Relaxed structures from a DFT study of interstitial H in amorphous Ga-Zn oxide (Ga:Zn = 1:1)

They can include metastable forms and reference structures, such as a clean host or a free molecule. Learned potentials proposed many of the starting structures, and made any amorphous part.

A periodic cell (Ga36HO90Zn36, charge +1), relaxed in r2SCAN:
163
Lattice="12.6926 0 0 0 12.6926 0 0 0 12.6926" pbc="T T T"
O 10.986 7.917 0.074
O 4.292 9.327 0.074
Zn 10.678 2.704 0.181
O 5.59 3.023 0.231
O 7.634 0.007 0.314
Ga 7.317 6.818 0.258
O 11.641 4.819 0.41
O 4.275 12.56 0.427
O 1.923 3.504 0.521
O 8.685 2.997 0.702
Zn 7.275 10.741 0.746
Ga 1.172 1.859 0.836
Ga 2.522 9.155 0.766
O 8.92 6.161 1.021
O 9.269 10.48 1.103
Ga 8.196 1.332 1.425
O 12.142 2.295 1.434
O 2.189 10.909 1.398
O 11.954 11.699 1.487
O 4.043 5.376 1.612
O 6.15 7.24 1.616
Ga 5.139 8.763 1.578
O 0.636 8.753 1.66
Ga 3.295 12.329 1.954
Ga 5.749 2.978 2.11
Ga 10.177 11.715 2.099
O 2.083 1.034 2.233
Zn 2.785 4.105 2.222
Zn 12.208 4.224 2.228
O 3.426 8.304 2.243
O 6.111 10.166 2.231
Ga 0.554 10.559 2.169
O 9.704 0.779 2.317
Zn 8.646 4.456 2.346
O 6.68 4.51 2.446
O 6.751 1.532 2.54
Zn 9.093 7.483 2.599
Ga 5.44 5.876 2.675
Ga 12.418 7.772 2.974
Zn 11.053 1.959 3.143
O 10.387 3.784 3.107
O 10.732 8.419 3.089
O 4.245 2.991 3.181
O 12.292 5.932 3.301
O 1.244 3.89 3.38
O 4.185 12.084 3.6
O 8.732 5.966 3.728
Zn 6.002 0.266 3.813
Zn 1.617 1.983 3.875
Ga 2.746 7.903 3.888
O 8.045 8.74 3.856
O 0.661 10.805 3.947
Ga 6.823 10.106 3.953
O 10.343 11.419 3.961
O 7.591 11.801 4.025
O 5.52 6.765 4.246
Zn 10.445 5.297 4.325
O 12.49 1.335 4.368
Ga 1.087 5.482 4.442
O 2.845 6.122 4.38
O 0.912 7.882 4.378
Zn 9.904 9.372 4.451
Zn 12.133 12.071 4.526
Zn 7.372 6.973 4.693
Ga 4.43 2.779 5
O 3.057 9.299 5.02
Ga 3.896 10.927 5.068
Ga 8.977 11.88 5.227
O 5.762 1.541 5.315
Zn 1.136 9.621 5.403
O 5.679 10.418 5.42
O 2.736 2.173 5.536
Zn 4.347 6.234 5.683
O 4.625 4.303 6.037
O 10.71 6.002 6.049
O 9.278 10.203 6.021
O 10.931 2.809 6.215
O 0.755 4.905 6.157
Ga 12.232 1.555 6.252
O 2.807 11.608 6.436
O 11.916 12.437 6.421
O 7.786 7.054 6.531
O 8.622 0.376 6.575
Zn 2.472 0.786 6.937
Ga 6.699 1.501 6.885
Zn 1.914 3.548 6.858
Zn 11.61 4.517 6.85
O 12.618 9.585 6.895
H 0.841 6.155 7.243
Ga 9.396 6.518 7.16
O 4.692 7.29 7.248
Zn 6.1 10.706 7.321
Zn 9.662 1.951 7.36
O 7.922 2.799 7.38
O 0.853 1.97 7.486
Ga 9.398 9.668 7.764
Ga 12.244 11.25 7.752
Ga 4.689 4.079 7.859
Zn 6.499 7.09 7.886
O 6.278 12.667 7.916
O 5.38 2.39 8.086
O 0.802 6.654 8.105
O 9.92 7.978 8.205
Ga 0.575 8.464 8.2
O 2.97 4.033 8.422
O 4.609 10.176 8.394
O 7.753 10.29 8.414
Ga 2.907 11.074 8.352
Zn 8.29 12.203 8.366
O 8.951 5.257 8.466
Ga 3.977 8.422 8.489
O 2.278 9.157 8.478
O 10.586 10.914 8.528
Ga 7.524 4.059 8.649
O 3.308 0.262 8.653
O 5.994 5.105 8.678
O 10.912 1.366 8.791
O 11.509 4.429 8.795
O 0.984 11.436 8.907
Ga 4.988 0.873 9.069
Zn 12.378 2.614 9.188
Zn 0.235 5.474 9.571
O 7.128 7.632 9.685
Ga 9.939 4.412 9.945
Zn 9.098 7.432 9.931
O 12.613 8.86 9.876
O 8.58 0.286 10.081
O 4.176 7.563 10.088
Ga 2.754 3.615 10.248
Zn 11.075 10.129 10.227
O 0.91 3.64 10.336
O 8.16 3.559 10.29
Zn 5.637 6.349 10.333
Zn 7.285 9.479 10.305
Ga 10.122 1.246 10.446
Ga 1.263 10.2 10.544
O 2.878 11.171 10.634
Zn 2.328 0.368 10.651
O 5.753 0.771 10.708
O 3.4 1.989 10.739
O 9.425 9.336 10.754
O 9.968 6.005 10.906
O 10.662 2.994 10.951
Zn 2.641 6.908 10.959
O 3.572 5.062 11.052
O 0.807 6.281 11.236
Ga 7.229 12.555 11.24
O 6.528 10.826 11.456
O 12.408 10.828 11.466
Zn 12.662 7.989 11.802
O 1.777 8.754 11.805
Zn 4.481 11.005 11.825
O 6.47 5.548 11.937
Zn 7.366 3.678 12.038
O 10.655 0.589 12.076
O 0.988 0.697 12.1
Zn 4.645 1.496 12.182
Zn 0.669 4.534 12.163
Ga 12.177 12.362 12.405
Zn 4.615 4.758 12.595
O 7.791 8.537 12.628
Ga 9.552 9.108 12.586
Ga 10.467 6.123 12.658

A periodic cell (Ga36HO90Zn36, charge +1), relaxed in HSE06:
163
Lattice="12.6926 0 0 0 12.6926 0 0 0 12.6926" pbc="T T T"
O 10.988 7.913 0.062
O 4.285 9.335 0.086
Zn 10.672 2.688 0.177
O 5.592 3.021 0.236
O 7.631 0.002 0.317
Ga 7.322 6.818 0.27
O 11.644 4.832 0.41
O 4.258 12.566 0.428
O 1.904 3.499 0.53
O 8.68 2.985 0.702
Zn 7.286 10.723 0.744
Ga 1.161 1.856 0.846
Ga 2.518 9.162 0.772
O 8.923 6.16 1.02
O 9.283 10.482 1.095
Ga 8.19 1.327 1.425
O 12.135 2.297 1.436
O 2.188 10.906 1.422
O 11.951 11.692 1.475
O 4.05 5.364 1.616
O 6.138 7.237 1.609
Ga 5.129 8.759 1.58
O 0.63 8.758 1.667
Ga 3.29 12.334 1.958
Ga 5.753 2.981 2.111
Ga 10.18 11.719 2.09
O 2.083 1.039 2.237
Zn 2.787 4.093 2.215
Zn 12.202 4.232 2.226
O 3.417 8.294 2.235
O 6.114 10.148 2.232
Ga 0.547 10.559 2.17
O 9.7 0.777 2.308
O 6.682 4.508 2.444
Zn 8.648 4.456 2.352
O 6.749 1.534 2.536
Zn 9.086 7.485 2.602
Ga 5.443 5.871 2.67
Ga 12.415 7.772 2.975
Zn 11.045 1.964 3.141
O 10.39 3.789 3.111
O 10.729 8.405 3.093
O 4.256 2.996 3.186
O 12.301 5.935 3.309
O 1.247 3.895 3.381
O 4.185 12.084 3.597
O 8.732 5.968 3.725
Zn 6 0.277 3.819
Zn 1.606 1.988 3.881
Ga 2.734 7.907 3.879
O 8.036 8.743 3.864
O 0.623 10.803 3.944
Ga 6.813 10.104 3.954
O 10.325 11.43 3.954
O 7.574 11.796 4.04
O 5.525 6.741 4.245
Zn 10.446 5.312 4.32
O 12.481 1.336 4.375
Ga 1.09 5.477 4.446
O 2.834 6.139 4.391
O 0.909 7.89 4.368
Zn 9.892 9.386 4.433
Zn 12.113 12.077 4.531
Zn 7.373 6.968 4.695
Ga 4.425 2.785 5.002
O 3.049 9.312 4.991
Ga 3.894 10.929 5.063
Ga 8.964 11.879 5.227
O 5.763 1.558 5.317
Zn 1.129 9.62 5.385
O 5.671 10.412 5.417
O 2.739 2.171 5.539
Zn 4.347 6.233 5.682
O 4.611 4.3 6.049
O 9.288 10.213 6.018
O 10.702 5.99 6.057
O 10.945 2.808 6.22
O 0.763 4.909 6.16
Ga 12.238 1.553 6.256
O 2.825 11.608 6.44
O 11.942 12.437 6.43
O 7.789 7.034 6.53
O 8.623 0.379 6.571
Zn 2.476 0.783 6.943
Ga 6.693 1.516 6.885
Zn 1.921 3.551 6.864
Zn 11.617 4.519 6.856
O 12.637 9.578 6.898
H 0.843 6.158 7.241
Ga 9.396 6.516 7.163
O 4.694 7.296 7.249
Zn 9.658 1.959 7.339
Zn 6.089 10.714 7.319
O 7.915 2.804 7.379
O 0.855 1.975 7.483
Ga 12.258 11.237 7.746
Ga 9.404 9.676 7.755
Ga 4.694 4.075 7.867
Zn 6.501 7.082 7.878
O 6.278 12.677 7.905
O 5.385 2.39 8.095
O 0.803 6.656 8.099
O 9.905 7.984 8.196
Ga 0.594 8.465 8.202
O 2.981 4.024 8.431
O 4.61 10.172 8.399
O 7.762 10.302 8.4
Ga 2.913 11.071 8.354
Zn 8.278 12.217 8.364
O 8.956 5.258 8.469
Ga 3.984 8.42 8.495
O 2.29 9.153 8.48
O 10.604 10.901 8.519
Ga 7.531 4.064 8.648
O 3.319 0.256 8.654
O 5.999 5.1 8.676
O 10.896 1.379 8.79
O 11.506 4.435 8.803
O 0.994 11.42 8.9
Ga 4.993 0.868 9.066
Zn 12.367 2.621 9.183
Zn 0.246 5.473 9.565
O 7.13 7.64 9.677
Zn 9.1 7.433 9.927
O 12.627 8.86 9.873
Ga 9.938 4.416 9.951
O 8.571 0.288 10.086
O 4.18 7.551 10.085
Zn 11.08 10.119 10.216
O 0.912 3.64 10.332
Ga 2.753 3.61 10.253
O 8.158 3.566 10.287
Zn 5.66 6.362 10.331
Zn 7.302 9.493 10.282
Ga 10.112 1.251 10.44
Ga 1.265 10.201 10.544
O 2.875 11.171 10.637
Zn 2.332 0.364 10.669
O 5.748 0.75 10.704
O 3.396 1.987 10.744
O 9.429 9.334 10.758
O 9.956 6.003 10.912
O 10.647 2.993 10.95
Zn 2.651 6.899 10.969
O 3.559 5.051 11.068
O 0.812 6.282 11.231
Ga 7.227 12.549 11.247
O 6.538 10.82 11.455
O 12.409 10.834 11.452
Zn 12.672 7.985 11.796
O 1.777 8.761 11.814
Zn 4.481 11.007 11.833
O 6.475 5.558 11.941
Zn 7.371 3.682 12.038
O 10.663 0.59 12.059
O 0.983 0.694 12.114
Zn 4.652 1.497 12.177
Zn 0.668 4.536 12.158
Ga 12.175 12.357 12.398
Zn 4.627 4.76 12.595
Ga 9.562 9.106 12.585
Ga 10.465 6.125 12.657
O 7.812 8.529 12.654

A periodic cell (Ga36O90Zn36), relaxed in r2SCAN:
162
Lattice="12.6926 0 0 0 12.6926 0 0 0 12.6926" pbc="T T T"
Zn 10.677 2.749 0.127
O 10.985 7.87 0.128
O 4.281 9.376 0.06
O 5.599 3.031 0.209
O 7.621 12.677 0.308
O 1.988 3.448 0.392
O 11.625 4.771 0.402
Ga 7.359 6.768 0.364
O 4.288 12.6 0.415
O 8.699 2.959 0.664
Ga 2.517 9.213 0.749
Ga 1.187 1.85 0.784
Zn 7.272 10.73 0.766
O 8.885 5.887 0.912
O 9.264 10.439 1.107
Ga 8.191 1.323 1.393
O 12.156 2.271 1.351
O 2.214 10.971 1.387
O 11.945 11.76 1.477
O 4.018 5.38 1.552
O 6.088 7.24 1.593
Ga 5.13 8.783 1.555
O 0.618 8.888 1.613
Ga 3.326 12.378 1.946
Ga 5.776 3 2.086
Zn 2.81 4.045 2.099
Ga 10.162 11.685 2.081
O 2.083 1.055 2.205
O 3.406 8.339 2.224
O 6.077 10.189 2.238
Ga 0.586 10.685 2.174
O 9.679 0.734 2.283
Zn 12.133 4.231 2.252
Zn 8.697 4.478 2.328
O 6.684 4.549 2.393
O 6.767 1.553 2.535
Ga 5.391 5.871 2.646
Ga 12.532 7.884 2.932
Zn 11.11 1.833 3.006
O 10.411 3.648 3.122
O 4.263 3.009 3.155
O 1.247 3.876 3.211
O 12.354 6.012 3.199
O 10.812 8.246 3.356
O 4.176 12.141 3.603
Zn 6.015 0.29 3.816
Zn 1.595 2.004 3.848
Ga 2.787 7.93 3.896
O 10.319 11.39 3.939
O 8.781 5.538 4.042
Zn 10.428 6.5 4.007
O 7.902 8.742 3.974
Ga 6.749 10.12 3.993
O 0.688 10.873 3.958
O 7.577 11.802 4.003
O 5.536 6.721 4.228
O 12.483 1.33 4.334
Ga 1.133 5.431 4.312
O 2.862 6.128 4.33
Zn 9.693 9.373 4.31
O 0.969 7.953 4.366
Zn 7.445 6.924 4.538
Zn 12.086 12.044 4.584
Ga 4.404 2.78 4.979
Zn 9.959 4.142 4.983
O 3.093 9.332 5.021
Ga 3.858 10.993 5.074
Ga 8.946 11.878 5.226
O 5.743 1.557 5.314
Zn 1.161 9.664 5.425
O 2.714 2.161 5.499
O 5.635 10.539 5.453
Zn 4.362 6.231 5.662
O 0.67 4.636 5.867
O 4.588 4.299 6.029
O 10.595 5.911 5.952
O 9.275 10.225 6.006
O 10.653 2.733 6.063
Ga 12.119 1.667 6.166
O 2.697 11.613 6.413
O 11.834 12.516 6.433
O 7.713 6.978 6.455
O 8.53 0.362 6.58
Zn 1.889 3.572 6.831
Zn 2.356 0.797 6.905
Ga 6.649 1.503 6.902
O 12.619 9.636 6.905
Zn 12.1 5.454 7.045
Ga 9.313 6.511 7.121
O 4.64 7.295 7.24
O 7.87 2.832 7.348
Zn 9.579 1.91 7.408
O 0.748 2.017 7.41
Zn 6.061 10.733 7.357
Ga 9.375 9.688 7.736
Ga 12.202 11.294 7.74
Zn 6.463 7.11 7.837
Ga 4.661 4.102 7.854
O 6.212 12.689 7.949
O 5.356 2.416 8.11
O 0.55 6.659 8.07
O 9.884 7.976 8.133
Ga 0.502 8.44 8.212
Ga 2.845 11.083 8.338
O 2.933 4.032 8.392
O 8.926 5.269 8.443
O 4.537 10.183 8.36
O 7.729 10.289 8.424
Zn 8.222 12.2 8.377
Ga 3.921 8.425 8.486
O 2.215 9.152 8.513
O 10.557 10.922 8.535
O 3.241 0.282 8.603
Ga 7.497 4.075 8.651
O 11.526 4.511 8.724
O 5.969 5.124 8.667
O 10.876 1.402 8.756
O 0.943 11.48 8.906
Ga 4.897 0.923 9.095
Zn 12.339 2.709 9.083
Zn 0.247 5.557 9.632
O 7.146 7.633 9.626
Ga 9.972 4.458 9.879
Zn 9.124 7.442 9.908
O 12.573 8.895 9.905
O 8.543 0.327 10.069
O 4.178 7.582 10.089
Ga 2.728 3.627 10.23
Zn 11.044 10.161 10.248
O 8.175 3.585 10.274
O 0.888 3.662 10.313
Zn 5.677 6.402 10.334
Ga 10.094 1.293 10.415
Zn 7.31 9.434 10.359
Ga 1.239 10.208 10.533
Zn 2.28 0.382 10.577
O 3.429 1.986 10.64
O 2.86 11.188 10.608
O 5.694 0.69 10.711
O 9.435 9.308 10.79
O 10.677 3.031 10.889
O 10.063 6.041 10.854
O 3.569 5.063 11.017
Zn 2.655 6.918 10.982
Ga 7.211 12.539 11.235
O 0.833 6.293 11.324
O 6.537 10.803 11.467
O 12.393 10.857 11.472
Zn 12.64 8.003 11.808
O 1.764 8.78 11.802
Zn 4.477 11.05 11.798
O 6.466 5.572 11.932
O 10.631 0.62 12.034
O 0.986 0.696 12.048
Zn 7.419 3.756 12.046
Zn 4.633 1.532 12.155
Zn 0.656 4.511 12.165
Ga 12.152 12.401 12.377
Zn 4.651 4.78 12.542
O 7.778 8.465 12.577
Ga 9.531 9.024 12.639
Ga 10.441 6.085 12.656

A periodic cell (Ga36O90Zn36), relaxed in HSE06:
162
Lattice="12.6926 0 0 0 12.6926 0 0 0 12.6926" pbc="T T T"
Zn 10.674 2.747 0.122
O 10.982 7.866 0.121
O 4.278 9.383 0.069
O 5.598 3.029 0.216
O 7.62 12.68 0.307
O 1.971 3.445 0.406
O 11.626 4.778 0.401
Ga 7.36 6.768 0.37
O 4.273 12.605 0.416
O 8.695 2.951 0.661
Ga 1.178 1.849 0.794
Ga 2.517 9.221 0.752
Zn 7.278 10.728 0.764
O 8.885 5.886 0.906
O 9.27 10.438 1.104
Ga 8.188 1.324 1.392
O 12.15 2.274 1.352
O 2.214 10.967 1.409
O 11.941 11.75 1.465
O 4.025 5.37 1.557
O 6.082 7.239 1.588
Ga 5.125 8.78 1.554
O 0.613 8.89 1.619
Ga 3.321 12.381 1.949
Ga 5.78 3.005 2.087
Zn 2.814 4.036 2.099
Ga 10.162 11.689 2.072
O 2.084 1.06 2.209
O 3.403 8.333 2.215
O 6.083 10.173 2.237
Ga 0.579 10.682 2.173
O 9.677 0.734 2.272
Zn 12.133 4.238 2.251
Zn 8.699 4.492 2.334
O 6.686 4.549 2.392
O 6.768 1.558 2.531
Ga 5.395 5.869 2.641
Ga 12.529 7.884 2.933
Zn 11.102 1.841 3.003
O 10.414 3.654 3.126
O 4.275 3.013 3.16
O 1.25 3.882 3.218
O 12.365 6.016 3.202
O 10.819 8.242 3.377
O 4.178 12.139 3.599
Zn 6.014 0.303 3.82
Zn 1.585 2.006 3.853
Ga 2.781 7.936 3.884
O 10.298 11.402 3.93
O 8.792 5.542 4.047
Zn 10.445 6.496 4.025
O 7.891 8.748 3.99
Ga 6.737 10.119 3.994
O 0.653 10.865 3.953
O 7.56 11.799 4.02
O 5.542 6.7 4.226
O 12.475 1.326 4.336
Ga 1.141 5.434 4.311
O 2.858 6.145 4.332
Zn 9.68 9.383 4.29
O 0.971 7.953 4.354
Zn 7.445 6.922 4.544
Zn 12.064 12.045 4.582
Ga 4.402 2.786 4.981
Zn 9.955 4.135 4.986
O 3.085 9.343 4.992
Ga 3.856 10.995 5.069
Ga 8.932 11.873 5.229
O 5.745 1.572 5.317
Zn 1.152 9.657 5.407
O 2.719 2.157 5.5
O 5.625 10.53 5.45
Zn 4.362 6.229 5.66
O 0.693 4.662 5.875
O 4.574 4.296 6.038
O 10.593 5.902 5.963
O 9.29 10.232 6.002
O 10.656 2.717 6.051
Ga 12.12 1.656 6.168
O 2.715 11.615 6.416
O 11.858 12.508 6.437
O 7.718 6.963 6.458
O 8.528 0.359 6.579
Zn 1.896 3.569 6.827
Zn 2.361 0.794 6.911
Ga 6.641 1.511 6.904
O 12.636 9.626 6.908
Zn 12.11 5.464 7.048
Ga 9.314 6.506 7.125
O 4.642 7.302 7.24
Zn 9.574 1.909 7.391
O 0.747 2.021 7.402
O 7.862 2.83 7.354
Zn 6.049 10.737 7.356
Ga 9.38 9.692 7.727
Ga 12.215 11.279 7.734
Zn 6.465 7.104 7.829
O 6.21 0.003 7.941
Ga 4.663 4.096 7.86
O 5.353 2.412 8.113
O 0.548 6.666 8.08
O 9.871 7.978 8.126
Ga 0.518 8.443 8.218
Ga 2.848 11.079 8.338
O 2.94 4.023 8.397
O 8.928 5.263 8.441
O 4.536 10.178 8.367
O 7.736 10.295 8.41
Zn 8.208 12.206 8.377
Ga 3.925 8.422 8.491
O 2.226 9.148 8.511
O 10.573 10.906 8.526
O 3.248 0.275 8.606
Ga 7.5 4.078 8.651
O 11.521 4.519 8.73
O 5.971 5.116 8.666
O 10.862 1.415 8.755
O 0.951 11.466 8.898
Ga 4.899 0.917 9.092
Zn 12.329 2.718 9.075
Zn 0.249 5.556 9.632
O 7.147 7.64 9.619
Ga 9.969 4.461 9.882
Zn 9.127 7.446 9.906
O 12.587 8.898 9.907
O 8.537 0.33 10.072
O 4.178 7.568 10.084
Ga 2.726 3.622 10.23
Zn 11.05 10.154 10.24
O 8.172 3.595 10.272
O 0.889 3.664 10.31
Zn 5.695 6.412 10.332
Zn 7.326 9.447 10.345
Ga 10.088 1.296 10.41
Ga 1.24 10.21 10.536
Zn 2.285 0.378 10.595
O 3.423 1.985 10.645
O 2.855 11.188 10.612
O 5.692 0.683 10.705
O 9.441 9.307 10.795
O 10.662 3.031 10.886
O 10.052 6.039 10.857
O 3.554 5.051 11.031
Zn 2.662 6.908 10.991
Ga 7.209 12.541 11.238
O 0.834 6.295 11.322
O 6.546 10.805 11.464
O 12.395 10.865 11.459
Zn 12.649 8.002 11.808
O 1.766 8.789 11.812
Zn 4.476 11.052 11.804
O 6.465 5.58 11.937
O 10.641 0.62 12.016
Zn 7.421 3.761 12.047
O 0.983 0.694 12.063
Zn 4.638 1.532 12.149
Zn 0.658 4.514 12.162
Ga 12.152 12.4 12.371
Zn 4.656 4.78 12.544
O 7.79 8.456 12.583
Ga 9.533 9.02 12.64
Ga 10.439 6.085 12.654

A periodic cell (Ga36HO90Zn36, charge +1), relaxed in r2SCAN:
163
Lattice="12.6926 0 0 0 12.6926 0 0 0 12.6926" pbc="T T T"
O 7.807 8.535 0.023
O 4.29 9.337 0.031
Zn 10.647 2.725 0.128
O 5.612 3.109 0.205
O 11.019 7.838 0.151
O 7.397 12.566 0.328
O 1.987 3.438 0.389
O 11.623 4.752 0.404
Ga 7.357 6.807 0.39
O 8.665 2.891 0.63
Ga 2.529 9.282 0.742
Zn 7.305 10.536 0.73
O 4.475 0.327 0.849
Ga 1.169 1.846 0.784
O 8.864 5.856 0.872
H 5.387 0.006 0.952
O 9.324 10.472 1.05
Ga 8.137 1.246 1.333
O 12.138 2.257 1.336
O 2.276 11.057 1.383
O 11.981 11.799 1.495
O 4 5.399 1.568
O 6.072 7.243 1.613
Ga 5.112 8.786 1.568
O 0.64 8.972 1.614
Ga 5.765 2.991 2.084
Zn 2.81 4.035 2.094
Ga 10.193 11.69 2.07
Ga 3.277 12.433 2.146
O 9.64 0.718 2.232
O 3.39 8.414 2.241
O 6.048 10.205 2.245
Ga 0.639 10.753 2.196
O 2.016 1.075 2.255
Zn 12.124 4.231 2.252
Zn 8.679 4.471 2.328
O 6.677 4.537 2.413
O 6.744 1.524 2.508
Ga 5.386 5.862 2.663
Ga 12.527 7.916 2.887
Zn 11.068 1.825 2.977
O 10.393 3.646 3.101
O 4.257 3.009 3.164
O 1.235 3.893 3.2
O 12.363 6.039 3.177
O 10.795 8.255 3.287
O 4.186 12.149 3.724
Zn 6.045 0.316 3.869
Zn 1.542 2.049 3.891
Ga 2.76 7.968 3.901
O 7.889 8.748 3.945
O 10.333 11.411 3.926
O 8.791 5.557 4.021
Zn 10.442 6.514 3.983
Ga 6.728 10.117 4.01
O 0.784 10.977 3.976
O 7.563 11.793 4.04
O 5.534 6.714 4.243
O 12.435 1.361 4.335
Ga 1.122 5.439 4.302
O 2.833 6.169 4.336
O 0.939 8.022 4.335
Zn 9.684 9.375 4.257
Zn 7.447 6.929 4.521
Zn 12.091 12.067 4.579
Ga 4.392 2.776 4.989
Zn 9.957 4.148 4.964
O 3.08 9.322 5.08
Ga 3.867 10.968 5.149
Ga 8.961 11.88 5.228
O 5.756 1.581 5.336
Zn 1.135 9.692 5.429
O 2.704 2.151 5.519
O 5.637 10.485 5.514
Zn 4.339 6.217 5.652
O 0.674 4.627 5.855
O 10.612 5.906 5.924
O 4.564 4.295 6.039
O 9.315 10.216 5.963
O 10.638 2.764 6.084
Ga 12.096 1.686 6.172
O 7.732 6.989 6.437
O 11.807 12.532 6.428
O 2.739 11.613 6.494
O 8.532 0.358 6.59
Zn 1.881 3.573 6.848
Zn 2.345 0.802 6.943
Ga 6.657 1.495 6.926
O 12.573 9.658 6.895
Zn 12.098 5.425 7.04
Ga 9.331 6.496 7.09
O 4.648 7.248 7.265
Zn 9.572 1.923 7.42
O 0.73 2.015 7.424
O 7.861 2.833 7.383
Zn 6.055 10.719 7.407
Ga 9.409 9.652 7.673
Ga 12.166 11.315 7.737
Zn 6.489 7.067 7.82
Ga 4.657 4.086 7.862
O 6.219 12.668 7.969
O 5.334 2.393 8.114
O 0.522 6.658 8.066
O 9.917 7.956 8.109
Ga 0.485 8.441 8.172
O 2.226 9.139 8.345
O 2.929 4.045 8.403
Ga 3.904 8.404 8.431
O 7.769 10.268 8.363
Ga 2.805 11.068 8.383
Zn 8.303 12.178 8.381
O 8.928 5.294 8.451
O 10.517 10.925 8.528
O 4.583 10.172 8.568
O 3.217 0.281 8.665
Ga 7.499 4.096 8.669
O 11.52 4.485 8.715
O 5.955 5.121 8.685
O 10.839 1.366 8.775
O 0.894 11.477 8.918
Ga 4.909 0.883 9.082
Zn 12.316 2.687 9.109
Zn 0.227 5.563 9.632
O 7.168 7.596 9.606
Ga 9.983 4.431 9.881
Zn 9.145 7.347 9.858
O 12.585 8.893 9.884
O 8.496 0.269 10.116
Ga 2.714 3.682 10.242
O 4.207 7.803 10.172
Zn 7.467 9.427 10.214
Zn 11.017 10.133 10.219
O 8.185 3.61 10.288
O 0.875 3.688 10.32
Zn 5.654 6.447 10.33
Ga 10.047 1.264 10.432
Ga 1.154 10.225 10.548
O 2.838 11.073 10.52
Zn 2.299 0.35 10.572
O 5.632 0.696 10.738
O 3.354 2.026 10.687
O 10.126 6.018 10.844
O 9.455 9.215 10.791
O 10.68 2.996 10.885
O 3.61 5.143 10.978
Zn 2.672 6.975 11.017
Zn 4.547 10.093 10.955
Ga 7.102 12.439 11.21
O 0.86 6.297 11.32
O 6.489 10.672 11.28
O 12.326 10.846 11.483
Zn 12.649 7.981 11.802
O 1.754 8.808 11.811
O 6.464 5.64 11.93
O 10.603 0.598 12.049
O 1.019 0.644 12.066
Zn 4.614 1.682 12.085
Zn 7.423 3.803 12.058
Zn 0.646 4.511 12.17
Ga 12.14 12.405 12.384
Zn 4.659 4.86 12.552
Ga 10.443 6.062 12.655
Ga 9.591 9.008 12.652
